Relaxed crystal structures

Na2Mg2TeO6 (C2221), relaxed in r2SCAN:
{"group": "C222_1", "cell": {"a": 5.229, "b": 9.142, "c": 11.053}, "sites": [["Te", "4b", 0, 0.3415, 0.25], ["Mg", "4b", 0, 0.0063, 0.25], ["Mg", "4b", 0, 0.6711, 0.25], ["Na", "8c", 0.84, 0.1641, -0.0001], ["O", "8c", 0.1521, 0.1881, 0.153], ["O", "8c", 0.6885, 0.3363, 0.1543], ["O", "8c", 0.1621, 0.495, 0.156]]}

NaMgI3 (R-3), relaxed in r2SCAN:
{"group": "R-3", "cell": {"a": 7.551, "c": 21.5}, "sites": [["Na", "6c", 0, 0, 0.3484], ["Mg", "6c", 0, 0, 0.1631], ["I", "18f", 0.327, 0.0229, 0.2443]]}

Na2MgI4 (I-4), relaxed in r2SCAN:
{"group": "I-4", "cell": {"a": 6.773, "c": 13.353}, "sites": [["Mg", "2a", 0, 0, 0], ["Na", "2b", 0, 0, 0.5], ["Na", "2c", 0, 0.5, 0.25], ["I", "8g", 0.245, 0.2121, 0.1234]]}

NaMgSCl7 (R3), relaxed in r2SCAN:
{"group": "R3", "cell": {"a": 7.704, "c": 19.595}, "sites": [["Mg", "3a", 0, 0, 0.0396], ["Na", "3a", 0, 0, 0.3084], ["S", "3a", 0, 0, 0.5901], ["Cl", "3a", 0, 0, 0.1607], ["Cl", "9b", 0.2834, 0.3003, 0.0067], ["Cl", "9b", 0.4658, 0.0796, 0.8764]]}

NaMgAlI6 (P-1), relaxed in r2SCAN:
{"group": "P-1", "cell": {"a": 8.412, "b": 7.777, "c": 12.564, "alpha": 64.64, "beta": 90.33, "gamma": 76.1}, "sites": [["Mg", "1a", 0, 0, 0], ["Mg", "1d", 0.5, 0, 0], ["Na", "2i", 0.6717, 0.3208, 0.1949], ["Al", "2i", 0.2543, -0.0246, 0.3678], ["I", "2i", 0.1859, 0.2891, 0.9335], ["I", "2i", 0.678, 0.2993, 0.9435], ["I", "2i", 0.0077, -0.0505, 0.2535], ["I", "2i", 0.5134, -0.0519, 0.2578], ["I", "2i", 0.1902, 0.2882, 0.3881], ["I", "2i", 0.314, 0.6608, 0.5609]]}

Na2MgI4 (Pnma), relaxed in r2SCAN:
{"group": "Pnma", "cell": {"a": 15.818, "b": 9.205, "c": 7.494}, "sites": [["Na", "4a", 0, 0, 0], ["Na", "4c", 0.2646, 0.25, 0.995], ["Mg", "4c", 0.0887, 0.25, 0.4023], ["I", "4c", 0.0899, 0.25, 0.7652], ["I", "4c", 0.4289, 0.25, 0.2432], ["I", "8d", 0.1668, 0.0141, 0.2496]]}

MgI2 (I-42d), no spin, relaxed in r2SCAN:
{"group": "I-42d", "cell": {"a": 6.518, "c": 12.138}, "sites": [["Mg", "4a", 0, 0, 0], ["I", "8d", 0.2468, 0.25, 0.125]]}

NaMgI3 (C2/m), relaxed in r2SCAN:
{"group": "C2/m", "cell": {"a": 19.906, "b": 4.543, "c": 8.945, "beta": 101.79}, "sites": [["Mg", "4i", 0.0929, 0, 0.7978], ["Na", "4i", 0.3384, 0, 0.681], ["I", "4i", 0.1686, 0, 0.0833], ["I", "4i", 0.491, 0, 0.2481], ["I", "4i", 0.1693, 0, 0.5764]]}

NaMgI3 (C2/c), relaxed in r2SCAN:
{"group": "C2/c", "cell": {"a": 14.947, "b": 13.769, "c": 7.878, "beta": 101.56}, "sites": [["Na", "4e", 0, 0.9033, 0.25], ["Na", "4e", 0, 0.2628, 0.25], ["Mg", "8f", 0.3038, 0.088, 0.2072], ["I", "8f", 0.1178, 0.0845, 0.1346], ["I", "8f", 0.372, 0.2488, 0.3805], ["I", "8f", 0.3683, 0.0764, 0.8986]]}

NaMgI3 (C2/m), relaxed in r2SCAN:
{"group": "C2/m", "cell": {"a": 7.518, "b": 13.013, "c": 7.693, "beta": 108.82}, "sites": [["Mg", "4g", 0, 0.1685, 0], ["Na", "4h", 0, 0.3404, 0.5], ["I", "4i", 0.2162, 0, 0.2307], ["I", "8j", 0.2471, 0.3235, 0.2279]]}
